Relaxed structures: R-3m B6As(0001) on Pn-3m Cu2O(111)

1 cell of B6As(0001) on 1 of Cu2O(111), with [1-210] along [10-1]; the film is strained by −2.2% and −2.2% in the plane and +0.9% along its normal. The learned potential PET-MAD placed the film on the substrate, for up to three pairs of terminations. DFT then relaxed up to 6 Å on each side of the interface, with the rest of the substrate held and the rest of the film rigid, and the same atoms of each slab alone.

The strained slab of R-3m B6As(0001) alone (10 As and 60 B atoms), relaxed in r2SCAN+rVV10:
70
Lattice="5.996 0 0 -2.998 5.1927 0 0 0 32" pbc="T T F"
As 4.218 0.551 6.819
B -0.989 3.555 6.788
B 3.426 3.558 6.785
B -1.776 4.926 6.786
B 4.214 2.338 7.696
B -0.326 4.847 7.695
B 2.77 4.853 7.695
B 1.225 0.427 8.348
B -0.388 3.205 8.349
B 2.825 3.214 8.348
As 1.221 2.282 8.876
B 4.214 2.934 9.412
B -0.841 4.548 9.412
B 3.287 4.556 9.412
B 3.289 0.004 10.589
B 5.158 0.022 10.589
B 4.208 1.629 10.59
As 1.22 2.283 11.227
B 2.853 1.311 11.673
B -0.435 1.351 11.675
B 1.243 4.184 11.671
B 4.195 2.112 12.338
B -0.121 4.943 12.34
B 2.584 4.981 12.338
As -1.778 4.012 12.817
B 3.283 1.081 13.423
B 5.145 1.095 13.422
B 1.228 4.668 13.422
B 0.291 1.738 14.583
B 2.155 1.751 14.583
B 1.215 3.357 14.583
As -1.778 4.014 15.191
B 1.243 0.722 15.665
B -0.145 3.042 15.666
B 2.563 3.082 15.669
B -0.121 1.481 16.333
B 2.584 1.519 16.332
B 1.197 3.843 16.332
As 4.218 0.55 16.81
B 1.228 1.206 17.415
B 0.285 2.812 17.417
B 2.147 2.826 17.416
B -0.842 3.482 18.577
B 3.288 3.469 18.576
B -1.783 5.088 18.577
As 4.218 0.552 19.184
B 4.241 2.453 19.658
B -0.435 4.813 19.663
B 2.853 4.773 19.66
B 1.197 0.382 20.326
B 2.877 3.212 20.327
B -0.414 3.25 20.326
As 1.221 2.281 20.758
B 4.228 2.93 21.406
B 3.278 4.544 21.408
B -0.846 4.56 21.407
B 3.277 0.012 22.582
B 5.158 0.006 22.586
B 4.225 1.634 22.584
As 1.218 2.285 23.126
B 2.83 1.356 23.644
B -0.387 1.35 23.652
B 1.217 4.143 23.651
B 4.22 2.234 24.302
B -0.24 4.905 24.3
B 2.677 4.901 24.307
B 3.413 1.016 25.198
B 5.018 1.015 25.205
As -1.776 4.01 25.218
B 1.215 4.817 25.206
